Relaxed structures from a DFT study of the etch step *InF4 + *O + HF(g) + HF(g) → *InF4-F + *O-H + HF(g) (HF splitting its H-F bond over InF4 and O, with a second HF as the proton's relay) on fluorinated bixbyite In2O3(111), with 10.1 F per nm²

They can include metastable forms and reference structures, such as a clean host or a free molecule. Learned potentials proposed many of the starting structures, and made any amorphous part.

A slab (F18In48O63), relaxed in r2SCAN+rVV10 with the first 40 atoms held:
129
Lattice="14.3236 0 0 -7.1618 12.4046 0 0 0 22.5" pbc="T T F"
O -0.072 6.263 6
O 1.769 9.211 6
O -1.705 9.331 6
O 3.417 6.011 6.369
O -3.668 6.436 6.37
O 0.243 12.359 6.369
O 10.505 0.03 6.508
O 8.788 2.981 6.468
O 1.933 3.287 6.508
O 5.347 3.3 6.468
O 7.343 6.12 6.468
O 9.039 9.083 6.508
In -0.003 8.268 6.784
In 6.966 1.944 6.857
In 9.152 5.06 6.857
In 5.36 5.396 6.857
In -1.804 5.543 6.966
In 3.259 8.071 6.965
In -1.463 11.191 6.966
In 10.611 2.016 7.104
In 3.6 2.203 7.105
In 1.517 5.307 7.093
In 7.267 8.181 7.105
In -3.327 8.433 7.094
In 1.802 11.065 7.093
In 0.326 2.225 7.333
In -5.4 11.005 7.333
In 5.066 11.575 7.333
O 1.904 0.682 7.372
O 12.775 1.308 7.37
O 6.798 10.41 7.373
O 5.116 0.781 7.595
O 11.085 4.04 7.595
O 5.277 7.579 7.595
O -0.346 4.232 7.854
O 3.665 9.989 7.854
O -3.326 10.585 7.854
O 1.596 7.308 8.069
O -1.633 7.364 8.07
O 0.03 10.133 8.069
O 7.24 2.195 8.919
O 5.431 5.05 8.935
O 8.791 5.142 8.924
O 10.558 1.809 9.214
O 3.435 2.37 9.217
O 7.462 8.17 9.237
O 1.98 11.612 9.349
O 1.904 4.915 9.358
O -3.932 8.28 9.355
O 0.318 1.997 9.507
O -5.604 11.147 9.49
O 5.314 11.677 9.468
In 5.357 1.281 9.736
In 12.588 1.347 9.788
In 10.509 4.025 9.763
In 5.612 7.084 9.809
In 6.871 10.195 9.834
In 2.059 0.842 9.87
In 7.154 4.07 9.951
In 0.011 4.186 9.989
In -3.584 10.28 9.98
In 3.563 10.324 9.975
In 8.738 1.15 10.102
In 3.769 4.298 10.121
In 8.922 6.932 10.147
In 1.761 6.994 10.117
In -2.077 7.38 10.12
In 0.254 10.485 10.141
O 5.192 9.048 10.527
O -3.224 12.32 10.499
O -1.94 3.398 10.554
O -0.284 6.327 10.588
O -1.583 9.47 10.567
O 6.85 0.11 10.673
O 3.796 6.48 10.739
O 1.824 9.058 10.727
O 10.782 5.907 10.765
O 5.468 3.089 10.895
O 8.907 3.22 10.944
O 7.074 5.884 10.978
O 12.798 0.938 11.891
O 1.838 0.856 12
O 7.195 10.463 11.955
O 3.741 10.785 12.046
O 0.168 4.058 12.14
O -3.82 10.152 12.145
O 9.094 0.813 12.166
O 3.274 4.163 12.193
O 8.81 7.528 12.192
F 1.686 6.504 12.317
O -2.045 7.451 12.486
O 0.174 10.573 12.524
F 5.796 7.38 12.619
In -1.576 2.951 12.686
In -1.688 9.464 12.738
In -3.61 12.228 12.699
In 0.128 0.022 12.84
In -0.374 6.175 12.783
In 5.342 9.488 12.758
In 7.147 0.217 12.869
In 3.768 6.389 12.921
In 2.003 9.581 12.917
O 5.22 1.034 13.048
In 4.916 3.066 12.954
F 7.031 3.515 13.044
In 10.515 6.443 12.962
In 10.927 0.18 13.088
In 9.127 2.884 13.069
In 7.394 5.915 13.077
In 8.774 9.36 13.182
F -2.166 4.952 13.347
O 9.245 4.923 13.406
O 3.594 8.405 13.446
F 0.231 8.193 13.532
O 11.048 2.207 13.619
In 1.693 3.754 13.56
F 5.339 5.109 13.648
F 0.12 2.057 13.927
F -2.167 11.01 14.01
F -5.409 11.432 14.002
F 5.574 11.679 13.98
F -4.039 8.247 14.247
F 6.929 9.274 14.194
F 2.405 11.292 14.222
F 7.929 1.523 14.336
F 3.166 2.469 14.257
F 0.275 5.114 14.474
F 2.825 5.341 14.485
F 7.504 6.709 14.866

A slab (F19HIn48O63), relaxed in r2SCAN+rVV10 with the first 40 atoms held:
131
Lattice="14.3236 0 0 -7.1618 12.4046 0 0 0 22.5" pbc="T T F"
O -0.072 6.263 6
O 1.769 9.211 6
O -1.705 9.331 6
O 3.417 6.011 6.369
O -3.668 6.436 6.37
O 0.243 12.359 6.369
O 10.505 0.03 6.508
O 8.788 2.981 6.468
O 1.933 3.287 6.508
O 5.347 3.3 6.468
O 7.343 6.12 6.468
O 9.039 9.083 6.508
In -0.003 8.268 6.784
In 6.966 1.944 6.857
In 9.152 5.06 6.857
In 5.36 5.396 6.857
In -1.804 5.543 6.966
In 3.259 8.071 6.965
In -1.463 11.191 6.966
In 10.611 2.016 7.104
In 3.6 2.203 7.105
In 1.517 5.307 7.093
In 7.267 8.181 7.105
In -3.327 8.433 7.094
In 1.802 11.065 7.093
In 0.326 2.225 7.333
In -5.4 11.005 7.333
In 5.066 11.575 7.333
O 1.904 0.682 7.372
O 12.775 1.308 7.37
O 6.798 10.41 7.373
O 5.116 0.781 7.595
O 11.085 4.04 7.595
O 5.277 7.579 7.595
O -0.346 4.232 7.854
O 3.665 9.989 7.854
O -3.326 10.585 7.854
O 1.596 7.308 8.069
O -1.633 7.364 8.07
O 0.03 10.133 8.069
O 7.25 2.199 8.914
O 5.38 5.039 8.949
O 8.79 5.115 8.917
O 10.552 1.841 9.248
O 3.44 2.362 9.201
O 7.445 8.18 9.24
O -3.932 8.239 9.345
O 1.97 11.651 9.323
O 1.913 4.905 9.395
O 0.322 1.998 9.515
O -5.597 11.097 9.469
O 5.323 11.738 9.481
In 2.082 0.786 9.745
In 5.353 1.262 9.72
In 10.491 4.021 9.778
In 5.567 7.113 9.817
In 6.857 10.212 9.811
In 12.597 1.39 9.866
In 7.1 4.063 9.928
In 0.034 4.176 10.046
In -3.558 10.232 9.951
In 3.548 10.383 9.959
In 8.725 1.174 10.121
In 8.898 6.918 10.126
In 1.769 7.012 10.126
In -2.072 7.35 10.129
In 0.257 10.497 10.127
In 3.763 4.277 10.196
O -3.192 12.257 10.441
O 5.157 9.125 10.472
O -1.555 9.442 10.548
O -1.948 3.435 10.601
O -0.26 6.337 10.604
O 6.848 0.109 10.657
O 3.753 6.503 10.747
O 1.839 9.103 10.732
O 10.742 5.899 10.801
O 5.463 3.002 10.923
O 7.086 5.895 10.9
O 8.839 3.278 11.005
O 1.88 0.755 11.834
H 2.447 2.4 11.848
O 12.838 1.054 12.029
O 2.834 3.295 12.035
O 7.206 10.511 11.957
O 3.725 10.903 12.017
O -3.801 10.061 12.089
O 9.034 0.86 12.184
O 0.146 4.114 12.235
O 8.727 7.494 12.209
F 1.77 6.635 12.343
F 5.847 7.572 12.331
F 4.921 4.972 12.356
O -2.054 7.443 12.475
O 0.18 10.608 12.504
In -3.608 12.123 12.629
In -1.626 9.433 12.715
In 5.368 9.652 12.746
In 7.11 0.23 12.846
In -1.661 3.082 12.818
In -0.32 6.216 12.798
In 0.188 0.063 12.863
In 2.021 9.678 12.895
In 4.797 2.964 13.003
In 7.239 5.964 12.989
In 10.471 6.443 12.959
In 3.888 6.655 13.022
In 10.895 0.277 13.098
O 5.162 0.949 13.063
In 8.975 2.977 13.117
In 8.785 9.363 13.112
F 6.81 3.702 13.311
F -2.245 5.072 13.444
O 9.049 5.048 13.549
F 0.227 8.277 13.515
O 3.663 8.612 13.533
O 10.896 2.301 13.609
In 1.471 3.638 13.883
F -5.326 11.349 13.95
F -2.2 10.92 13.999
F 5.564 11.618 13.955
F 1.029 1.509 14.123
F 3.014 5.165 14.148
F 6.98 9.088 14.155
F 2.395 11.375 14.226
F 7.794 1.6 14.314
F -4.163 8.165 14.284
F 5.735 6.202 14.369
F 3.354 2.73 14.541
F 0.53 5.513 14.532
F -0.579 3.206 14.605

A slab (F19HIn48O63), relaxed in r2SCAN+rVV10 with the first 40 atoms held:
131
Lattice="14.3236 0 0 -7.1618 12.4046 0 0 0 22.5" pbc="T T F"
O -0.072 6.263 6
O 1.769 9.211 6
O -1.705 9.331 6
O 3.417 6.011 6.369
O -3.668 6.436 6.37
O 0.243 12.359 6.369
O 10.505 0.03 6.508
O 8.788 2.981 6.468
O 1.933 3.287 6.508
O 5.347 3.3 6.468
O 7.343 6.12 6.468
O 9.039 9.083 6.508
In -0.003 8.268 6.784
In 6.966 1.944 6.857
In 9.152 5.06 6.857
In 5.36 5.396 6.857
In -1.804 5.543 6.966
In 3.259 8.071 6.965
In -1.463 11.191 6.966
In 10.611 2.016 7.104
In 3.6 2.203 7.105
In 1.517 5.307 7.093
In 7.267 8.181 7.105
In -3.327 8.433 7.094
In 1.802 11.065 7.093
In 0.326 2.225 7.333
In -5.4 11.005 7.333
In 5.066 11.575 7.333
O 1.904 0.682 7.372
O 12.775 1.308 7.37
O 6.798 10.41 7.373
O 5.116 0.781 7.595
O 11.085 4.04 7.595
O 5.277 7.579 7.595
O -0.346 4.232 7.854
O 3.665 9.989 7.854
O -3.326 10.585 7.854
O 1.596 7.308 8.069
O -1.633 7.364 8.07
O 0.03 10.133 8.069
O 7.252 2.207 8.91
O 5.396 5.046 8.946
O 8.804 5.13 8.916
O 10.54 1.852 9.232
O 3.435 2.368 9.209
O 7.454 8.185 9.237
O 1.97 11.645 9.32
O 1.911 4.905 9.395
O -3.93 8.256 9.354
O 0.324 1.999 9.524
O -5.606 11.129 9.482
O 5.314 11.714 9.452
In 5.348 1.257 9.724
In 2.069 0.815 9.813
In 12.578 1.379 9.786
In 10.504 4.033 9.775
In 5.581 7.113 9.816
In 6.852 10.21 9.796
In 7.123 4.072 9.922
In -3.573 10.256 9.963
In 3.542 10.37 9.953
In 8.721 1.173 10.102
In 0.049 4.173 10.063
In 8.911 6.93 10.136
In 1.776 7.002 10.133
In -2.069 7.359 10.13
In 0.251 10.49 10.128
In 3.776 4.293 10.186
O 5.155 9.118 10.464
O -3.234 12.289 10.479
O 6.852 0.103 10.637
O -1.919 3.433 10.572
O -0.261 6.321 10.615
O -1.576 9.451 10.557
O 3.768 6.5 10.746
O 1.822 9.081 10.728
O 10.759 5.907 10.802
O 5.478 3.014 10.898
O 7.109 5.902 10.898
O 8.864 3.288 10.999
O 12.707 0.947 11.872
H 2.431 2.556 11.886
O 7.197 10.503 11.938
O 1.849 0.859 11.963
O 2.866 3.428 12.044
O 3.688 10.863 12.007
O -3.823 10.106 12.11
O 9.05 0.877 12.159
O 8.751 7.504 12.221
O 0.155 4.076 12.337
F 5.868 7.579 12.319
F 4.989 4.99 12.374
F 1.797 6.527 12.354
O -2.051 7.446 12.496
O 0.163 10.6 12.495
In -1.612 2.977 12.73
In -1.65 9.448 12.727
In 5.355 9.642 12.734
In -3.621 12.166 12.682
In 0.095 0.061 12.799
In 7.157 0.219 12.849
In -0.33 6.202 12.793
In 2.006 9.651 12.893
O 5.219 0.929 13.001
In 4.875 2.955 12.957
In 7.275 5.968 12.988
In 10.496 6.437 12.975
In 3.928 6.657 13.022
In 10.884 0.254 13.059
In 9.031 2.981 13.111
In 8.78 9.383 13.128
F 6.874 3.692 13.275
F -2.221 4.983 13.413
F 0.264 8.267 13.462
O 3.662 8.603 13.531
O 10.959 2.283 13.602
O 9.085 5.047 13.555
F -0.134 1.836 13.908
F 5.523 11.593 13.923
In 1.62 3.784 13.997
F -2.232 10.92 14.028
F -5.411 11.431 13.951
F 6.977 9.11 14.152
F 2.338 11.385 14.189
F 7.853 1.602 14.306
F 3.143 5.234 14.273
F -4.147 8.192 14.282
F 3.448 2.556 14.392
F 5.807 6.237 14.38
F 0.422 5.553 14.555
F 1.155 3.183 15.782

A slab (F18In48O63), relaxed in r2SCAN+rVV10 with the first 40 atoms held:
129
Lattice="14.3236 0 0 -7.1618 12.4046 0 0 0 25" pbc="T T F"
O -0.072 6.263 6
O 1.769 9.211 6
O -1.705 9.331 6
O 3.417 6.011 6.369
O -3.668 6.436 6.37
O 0.243 12.359 6.369
O 10.505 0.03 6.508
O 8.788 2.981 6.468
O 1.933 3.287 6.508
O 5.347 3.3 6.468
O 7.343 6.12 6.468
O 9.039 9.083 6.508
In -0.003 8.268 6.784
In 6.966 1.944 6.857
In 9.152 5.06 6.857
In 5.36 5.396 6.857
In -1.804 5.543 6.966
In 3.259 8.071 6.965
In -1.463 11.191 6.966
In 10.611 2.016 7.104
In 3.6 2.203 7.105
In 1.517 5.307 7.093
In 7.267 8.181 7.105
In -3.327 8.433 7.094
In 1.802 11.065 7.093
In 0.326 2.225 7.333
In -5.4 11.005 7.333
In 5.066 11.575 7.333
O 1.904 0.682 7.372
O 12.775 1.308 7.37
O 6.798 10.41 7.373
O 5.116 0.781 7.595
O 11.085 4.04 7.595
O 5.277 7.579 7.595
O -0.346 4.232 7.854
O 3.665 9.989 7.854
O -3.326 10.585 7.854
O 1.596 7.308 8.069
O -1.633 7.364 8.07
O 0.03 10.133 8.069
O 7.24 2.195 8.919
O 5.431 5.05 8.935
O 8.791 5.142 8.924
O 10.558 1.809 9.214
O 3.435 2.37 9.217
O 7.462 8.17 9.237
O 1.98 11.612 9.349
O 1.904 4.915 9.358
O -3.932 8.28 9.355
O 0.318 1.997 9.507
O -5.604 11.147 9.49
O 5.314 11.677 9.468
In 5.357 1.281 9.736
In 12.588 1.347 9.788
In 10.509 4.025 9.763
In 5.612 7.084 9.809
In 6.871 10.195 9.834
In 2.059 0.842 9.87
In 7.154 4.07 9.951
In 0.011 4.186 9.989
In -3.584 10.28 9.98
In 3.563 10.324 9.975
In 8.738 1.15 10.103
In 3.769 4.298 10.121
In 8.922 6.932 10.147
In 1.761 6.994 10.117
In -2.077 7.38 10.12
In 0.254 10.485 10.141
O 5.192 9.048 10.527
O -3.224 12.32 10.499
O -1.94 3.398 10.554
O -0.284 6.327 10.588
O -1.583 9.47 10.567
O 6.85 0.11 10.673
O 3.796 6.48 10.739
O 1.824 9.058 10.727
O 10.782 5.907 10.765
O 5.468 3.089 10.895
O 8.907 3.22 10.944
O 7.074 5.884 10.979
O 12.798 0.938 11.891
O 1.838 0.856 12
O 7.195 10.462 11.955
O 3.741 10.785 12.046
O 0.168 4.058 12.14
O -3.82 10.152 12.145
O 9.094 0.813 12.166
O 3.274 4.163 12.193
O 8.81 7.528 12.192
F 1.686 6.504 12.317
O -2.045 7.451 12.486
O 0.174 10.573 12.524
F 5.796 7.38 12.619
In -1.576 2.951 12.686
In -1.688 9.464 12.738
In -3.61 12.228 12.699
In 0.128 0.022 12.84
In -0.374 6.175 12.783
In 5.342 9.488 12.758
In 7.147 0.217 12.869
In 3.768 6.389 12.921
In 2.003 9.581 12.917
O 5.22 1.034 13.048
In 4.916 3.066 12.954
F 7.031 3.515 13.044
In 10.515 6.443 12.962
In 10.927 0.18 13.088
In 9.127 2.884 13.069
In 7.394 5.915 13.077
In 8.774 9.36 13.182
F -2.166 4.952 13.347
O 9.245 4.923 13.406
O 3.594 8.405 13.447
F 0.231 8.193 13.532
O 11.048 2.207 13.619
In 1.693 3.754 13.56
F 5.339 5.109 13.648
F 0.12 2.057 13.927
F -2.167 11.01 14.01
F -5.409 11.432 14.002
F 5.574 11.679 13.98
F -4.039 8.247 14.247
F 6.929 9.274 14.194
F 2.405 11.292 14.222
F 7.929 1.523 14.336
F 3.166 2.469 14.257
F 0.275 5.114 14.474
F 2.825 5.341 14.485
F 7.504 6.709 14.866

A slab (F20H2In48O63), relaxed in r2SCAN+rVV10 with the first 40 atoms held:
133
Lattice="14.3236 0 0 -7.1618 12.4046 0 0 0 25" pbc="T T F"
O -0.072 6.263 6
O 1.769 9.211 6
O -1.705 9.331 6
O 3.417 6.011 6.369
O -3.668 6.436 6.37
O 0.243 12.359 6.369
O 10.505 0.03 6.508
O 8.788 2.981 6.468
O 1.933 3.287 6.508
O 5.347 3.3 6.468
O 7.343 6.12 6.468
O 9.039 9.083 6.508
In -0.003 8.268 6.784
In 6.966 1.944 6.857
In 9.152 5.06 6.857
In 5.36 5.396 6.857
In -1.804 5.543 6.966
In 3.259 8.071 6.965
In -1.463 11.191 6.966
In 10.611 2.016 7.104
In 3.6 2.203 7.105
In 1.517 5.307 7.093
In 7.267 8.181 7.105
In -3.327 8.433 7.094
In 1.802 11.065 7.093
In 0.326 2.225 7.333
In -5.4 11.005 7.333
In 5.066 11.575 7.333
O 1.904 0.682 7.372
O 12.775 1.308 7.37
O 6.798 10.41 7.373
O 5.116 0.781 7.595
O 11.085 4.04 7.595
O 5.277 7.579 7.595
O -0.346 4.232 7.854
O 3.665 9.989 7.854
O -3.326 10.585 7.854
O 1.596 7.308 8.069
O -1.633 7.364 8.07
O 0.03 10.133 8.069
O 7.225 2.221 8.919
O 5.413 5.055 8.948
O 8.8 5.148 8.912
O 10.54 1.818 9.21
O 3.452 2.38 9.23
O 7.462 8.188 9.219
O -3.91 8.3 9.32
O 1.965 11.606 9.336
O 1.93 4.889 9.416
O 0.307 2.01 9.501
O -5.628 11.159 9.486
O 5.303 11.673 9.458
In 2.048 0.844 9.821
In 5.347 1.288 9.781
In 12.57 1.343 9.768
In 10.509 4.03 9.752
In 5.614 7.089 9.797
In 6.844 10.181 9.808
In 7.156 4.101 9.946
In 0.008 4.182 10.006
In -3.62 10.303 10.003
In 3.535 10.322 9.96
In 8.71 1.153 10.07
In 1.79 6.963 10.126
In 8.964 6.958 10.076
In -2.038 7.397 10.119
In 0.221 10.468 10.143
In 3.796 4.265 10.225
O -1.94 3.397 10.547
O 5.145 9.038 10.5
O 6.849 0.09 10.628
O -0.241 6.294 10.604
O -1.64 9.491 10.564
O -3.289 12.363 10.552
O 10.827 5.909 10.729
O 1.802 9.022 10.717
O 3.835 6.428 10.807
O 5.523 3.115 10.945
O 8.904 3.259 10.95
O 7.122 5.953 10.932
O 12.697 0.911 11.855
O 7.153 10.416 11.916
O 1.67 0.963 11.953
O 3.66 10.802 12.016
O 9.064 0.849 12.121
O 8.962 7.596 12.083
O 0.148 3.982 12.236
O -3.895 10.219 12.165
O 3.291 3.931 12.331
F 1.775 6.34 12.356
O -1.948 7.449 12.438
O 0.089 10.532 12.504
In -1.654 2.929 12.667
F 5.948 7.566 12.651
In -0.292 6.161 12.794
In -1.843 9.489 12.754
In 5.292 9.578 12.758
In -3.647 12.283 12.791
In 7.171 12.316 12.798
In 7.186 0.171 12.87
O 5.309 1.01 12.941
In -3.722 6.467 12.912
In 3.82 6.494 12.943
In 1.946 9.573 12.897
In 7.514 6.074 12.995
In 10.844 0.2 13.057
In 1.701 2.84 13.11
In 9.113 2.929 13.066
In 5.068 3.04 13.062
F 7.106 3.586 13.177
F 5.509 5.289 13.291
In 8.731 9.274 13.309
F -2.121 4.957 13.356
O 9.271 5.003 13.421
F 0.376 8.157 13.485
O 3.596 8.473 13.451
O 10.996 2.224 13.635
F -0.106 1.775 13.923
F -5.494 11.424 13.946
F 5.416 11.661 13.958
F 3.021 1.537 14.111
F -3.764 8.371 14.137
F -2.227 11.037 14.06
F 2.26 11.331 14.161
F 7.969 1.511 14.327
F 6.849 9.554 14.259
F 8.069 7.37 14.495
F 0.183 5.676 14.749
F 3.418 5.66 14.808
H 0.857 4.716 14.931
F 4.518 3.657 15.035
F 1.434 3.792 14.984
H 3.983 4.617 14.99

A slab (F20H2In48O63), relaxed in r2SCAN+rVV10 with the first 40 atoms held:
133
Lattice="14.3236 0 0 -7.1618 12.4046 0 0 0 25" pbc="T T F"
O -0.072 6.263 6
O 1.769 9.211 6
O -1.705 9.331 6
O 3.417 6.011 6.369
O -3.668 6.436 6.37
O 0.243 12.359 6.369
O 10.505 0.03 6.508
O 8.788 2.981 6.468
O 1.933 3.287 6.508
O 5.347 3.3 6.468
O 7.343 6.12 6.468
O 9.039 9.083 6.508
In -0.003 8.268 6.784
In 6.966 1.944 6.857
In 9.152 5.06 6.857
In 5.36 5.396 6.857
In -1.804 5.543 6.966
In 3.259 8.071 6.965
In -1.463 11.191 6.966
In 10.611 2.016 7.104
In 3.6 2.203 7.105
In 1.517 5.307 7.093
In 7.267 8.181 7.105
In -3.327 8.433 7.094
In 1.802 11.065 7.093
In 0.326 2.225 7.333
In -5.4 11.005 7.333
In 5.066 11.575 7.333
O 1.904 0.682 7.372
O 12.775 1.308 7.37
O 6.798 10.41 7.373
O 5.116 0.781 7.595
O 11.085 4.04 7.595
O 5.277 7.579 7.595
O -0.346 4.232 7.854
O 3.665 9.989 7.854
O -3.326 10.585 7.854
O 1.596 7.308 8.069
O -1.633 7.364 8.07
O 0.03 10.133 8.069
O 7.28 2.213 8.897
O 5.399 5.053 8.94
O 8.809 5.162 8.917
O 10.569 1.827 9.214
O 3.44 2.364 9.189
O 7.452 8.185 9.228
O 1.995 11.614 9.336
O 1.897 4.902 9.397
O -3.937 8.305 9.379
O 0.303 2.013 9.52
O -5.62 11.161 9.496
O 5.315 11.664 9.47
In 5.355 1.274 9.741
In 12.581 1.345 9.78
In 10.524 4.049 9.755
In 5.577 7.071 9.793
In 6.859 10.179 9.816
In 2.059 0.871 9.889
In 7.163 4.083 9.929
In 0.016 4.181 10.029
In -3.593 10.324 9.994
In 3.557 10.316 9.972
In 8.742 1.165 10.072
In 1.747 6.98 10.114
In 8.919 6.957 10.143
In -2.08 7.404 10.128
In 0.253 10.494 10.13
In 3.777 4.243 10.175
O -3.257 12.356 10.548
O 6.875 0.114 10.62
O -1.927 3.411 10.574
O -0.304 6.306 10.609
O 5.17 9.018 10.552
O -1.597 9.492 10.562
O 1.817 9.048 10.72
O 10.773 5.928 10.786
O 3.763 6.436 10.783
O 5.545 3.061 10.86
O 7.098 5.942 10.905
O 8.941 3.275 10.954
O 12.697 0.914 11.877
O 1.709 0.861 11.993
O 3.164 3.441 12.017
O 7.164 10.407 11.954
O 3.705 10.78 12.04
O 9.107 0.856 12.127
O 8.757 7.51 12.24
O -3.838 10.202 12.159
O 0.129 4.074 12.32
F 1.667 6.535 12.31
O -2.059 7.495 12.496
O 0.156 10.606 12.485
In -1.635 2.946 12.697
F 5.209 5.101 12.723
In -1.707 9.522 12.734
In 7.209 0.233 12.844
In -0.381 6.206 12.802
F 5.844 7.428 12.782
In 5.334 9.515 12.786
In -3.671 12.318 12.801
In -7.126 12.354 12.796
In 3.715 6.523 12.94
In 1.971 9.611 12.897
O 5.299 0.948 12.985
In 4.98 2.963 12.956
F 7.086 3.586 12.956
In 7.354 5.884 12.99
In 10.518 6.463 12.965
In 10.889 0.192 13.064
In 9.133 2.949 13.075
In 8.794 9.389 13.163
In 1.714 3.155 13.404
F -2.197 4.966 13.367
O 9.198 5.012 13.523
F 0.246 8.278 13.465
O 3.581 8.48 13.522
O 11.014 2.22 13.654
F -0.067 1.811 13.906
F -5.48 11.427 13.999
F 5.502 11.555 13.954
F 2.867 5.075 14.128
F -2.248 10.974 14.076
F 3.054 1.735 14.179
F 6.999 9.18 14.233
F 2.323 11.348 14.19
F 7.954 1.59 14.304
F -4.124 8.207 14.298
F 0.04 5.876 14.798
F 6.538 5.603 14.891
F 5.306 3.648 14.965
H 5.885 4.553 14.98
H 0.506 4.81 15.114
F 0.878 3.806 15.255

A slab (F20H2In48O63), relaxed in r2SCAN+rVV10 with the first 40 atoms held:
133
Lattice="14.3236 0 0 -7.1618 12.4046 0 0 0 25" pbc="T T F"
O -0.072 6.263 6
O 1.769 9.211 6
O -1.705 9.331 6
O 3.417 6.011 6.369
O -3.668 6.436 6.37
O 0.243 12.359 6.369
O 10.505 0.03 6.508
O 8.788 2.981 6.468
O 1.933 3.287 6.508
O 5.347 3.3 6.468
O 7.343 6.12 6.468
O 9.039 9.083 6.508
In -0.003 8.268 6.784
In 6.966 1.944 6.857
In 9.152 5.06 6.857
In 5.36 5.396 6.857
In -1.804 5.543 6.966
In 3.259 8.071 6.965
In -1.463 11.191 6.966
In 10.611 2.016 7.104
In 3.6 2.203 7.105
In 1.517 5.307 7.093
In 7.267 8.181 7.105
In -3.327 8.433 7.094
In 1.802 11.065 7.093
In 0.326 2.225 7.333
In -5.4 11.005 7.333
In 5.066 11.575 7.333
O 1.904 0.682 7.372
O 12.775 1.308 7.37
O 6.798 10.41 7.373
O 5.116 0.781 7.595
O 11.085 4.04 7.595
O 5.277 7.579 7.595
O -0.346 4.232 7.854
O 3.665 9.989 7.854
O -3.326 10.585 7.854
O 1.596 7.308 8.069
O -1.633 7.364 8.07
O 0.03 10.133 8.069
O 7.257 2.201 8.914
O 5.447 5.053 8.932
O 8.819 5.135 8.92
O 10.538 1.847 9.229
O 3.434 2.378 9.196
O 7.458 8.184 9.239
O 1.978 11.621 9.325
O 1.91 4.905 9.371
O -3.927 8.277 9.373
O 0.305 2.006 9.513
O -5.613 11.141 9.48
O 5.309 11.707 9.461
In 5.356 1.235 9.728
In 12.574 1.369 9.783
In 10.504 4.037 9.774
In 5.599 7.111 9.822
In 6.856 10.209 9.803
In 2.056 0.852 9.86
In 7.145 4.066 9.928
In 0.05 4.164 10.044
In -3.596 10.297 9.979
In 3.542 10.354 9.961
In 8.725 1.154 10.09
In 3.805 4.308 10.088
In 8.924 6.942 10.143
In 1.785 6.985 10.131
In -2.059 7.377 10.135
In 0.244 10.465 10.133
O 5.155 9.103 10.464
O -3.247 12.33 10.513
O 6.874 0.074 10.628
O -1.931 3.428 10.562
O -0.257 6.316 10.633
O -1.606 9.466 10.562
O 3.781 6.473 10.729
O 1.814 9.055 10.737
O 10.777 5.918 10.813
O 5.463 3.016 10.868
O 7.139 5.897 10.9
O 8.874 3.278 11.006
O 1.742 0.755 11.94
O 12.688 0.938 11.889
F 2.909 3.546 11.893
O 7.162 10.458 11.952
O 3.682 10.814 12.037
O 9.076 0.858 12.14
O -3.843 10.183 12.139
O 8.759 7.515 12.234
O 0.157 4.021 12.276
F 1.827 6.402 12.35
F 5.855 7.529 12.319
F 5.063 4.968 12.35
O -2.018 7.471 12.54
O 0.123 10.534 12.53
In -1.645 2.972 12.694
In -1.764 9.509 12.734
In 5.338 9.578 12.737
In 0.048 0.018 12.818
In -0.301 6.195 12.81
In -3.665 12.306 12.759
In 7.22 0.168 12.865
In 4.88 2.93 12.906
In 1.987 9.586 12.906
O 5.324 0.921 12.952
In 7.281 5.961 12.993
In 10.51 6.454 12.973
In 3.918 6.556 13.04
In 10.875 0.227 13.064
In 9.037 2.975 13.117
In 8.774 9.404 13.138
F 6.885 3.653 13.291
F -2.193 4.984 13.393
F 0.383 8.168 13.512
O 3.649 8.514 13.524
O 10.96 2.269 13.616
O 9.1 5.05 13.553
In 1.553 3.562 13.843
F -0.096 1.892 13.935
O 3.204 2.117 13.977
F -5.485 11.424 14.013
F 5.505 11.587 13.952
F -2.298 10.979 14.073
F 3.198 4.936 14.152
F 6.965 9.063 14.157
F 2.282 11.36 14.171
F 7.93 1.57 14.32
F -4.119 8.223 14.274
F 5.788 6.19 14.387
F 0.439 5.347 14.514
H 3.391 1.982 14.944
F 1.413 3.205 15.839
H 2.493 2.544 16.416
F 3.332 2.032 16.548
